Relaxed surfaces of Ti2CO (R-3m)

Miller indices refer to the conventional cell with roughly a = 3.0 Å, c = 14.8 Å. A slab's termination, or an adsorbate's site, needn't be the most stable one. Unless it was free, the lattice is the bulk crystal's, which may come from another functional.

A (10-14) slab (4 C, 4 O and 8 Ti atoms), relaxed in RPBE:
16
Lattice="3.0586 0 0 0 6.2116 0 0 0 21.3794" pbc="T T F"
C 1.529 4.674 7.326
O 1.529 1.608 7.423
Ti 0 6.146 7.544
Ti 0 3.271 7.551
Ti 1.529 4.754 9.542
O 0 3.114 9.577
C 0 6.207 9.61
Ti 1.529 1.427 9.657
Ti 0 0.079 11.722
C 1.529 1.511 11.769
Ti 0 2.964 11.837
O 1.529 4.604 11.802
Ti 1.529 1.572 13.835
Ti 1.529 4.447 13.828
O 0 6.109 13.956
C 0 3.043 14.054

A (10-14) slab with H added as an adsorbate (8 C, 1 H, 8 O and 16 Ti atoms), relaxed in RPBE with the first 16 atoms held:
33
Lattice="6.1172 0 0 0 6.2116 0 0 0 21.3794" pbc="T T F"
C 1.529 4.674 6.076
C 4.588 4.674 6.076
O 1.529 1.608 6.173
O 4.588 1.608 6.173
Ti 0 3.271 6.301
Ti 3.059 3.271 6.301
Ti 0 6.146 6.294
Ti 3.059 6.146 6.294
O 0 3.114 8.327
O 3.059 3.114 8.327
Ti 1.529 4.754 8.292
Ti 4.588 4.754 8.292
Ti 1.529 1.427 8.407
Ti 4.588 1.427 8.407
C 0 6.207 8.36
C 3.059 6.207 8.36
Ti 0.014 0.068 10.482
Ti 3.045 0.068 10.482
C 1.529 1.51 10.526
C 4.588 1.515 10.52
O 1.529 4.597 10.519
Ti 0.019 2.969 10.594
Ti 3.039 2.969 10.594
O 4.588 4.591 10.563
Ti 1.529 1.539 12.601
Ti 4.588 1.535 12.571
Ti 4.588 4.422 12.603
O 3.078 6.096 12.637
O 6.098 6.096 12.637
C 3.063 3.014 12.791
C 6.113 3.014 12.791
Ti 1.529 4.454 12.862
H 1.529 4.79 14.579

A (10-14) slab with H added as an adsorbate (8 C, 1 H, 8 O and 16 Ti atoms), relaxed in RPBE with the first 16 atoms held:
33
Lattice="6.1172 0 0 0 6.2116 0 0 0 21.3794" pbc="T T F"
C 1.529 4.674 6.076
C 4.588 4.674 6.076
O 1.529 1.608 6.173
O 4.588 1.608 6.173
Ti 0 3.271 6.301
Ti 3.059 3.271 6.301
Ti 0 6.146 6.294
Ti 3.059 6.146 6.294
O 0 3.114 8.327
O 3.059 3.114 8.327
Ti 1.529 4.754 8.292
Ti 4.588 4.754 8.292
Ti 1.529 1.427 8.407
Ti 4.588 1.427 8.407
C 0 6.207 8.36
C 3.059 6.207 8.36
Ti 3.059 0.047 10.457
Ti 0 0.059 10.465
C 1.523 1.499 10.528
C 4.594 1.499 10.528
O 1.531 4.59 10.52
O 4.586 4.59 10.52
Ti 3.058 2.949 10.578
Ti 0 2.973 10.707
Ti 1.588 1.537 12.581
Ti 4.529 1.537 12.581
Ti 1.52 4.452 12.568
Ti 4.596 4.452 12.568
O 0 6.071 12.705
O 3.058 6.127 12.701
C 3.058 3.039 12.788
C 0 3.03 12.946
H 0 2.353 13.882
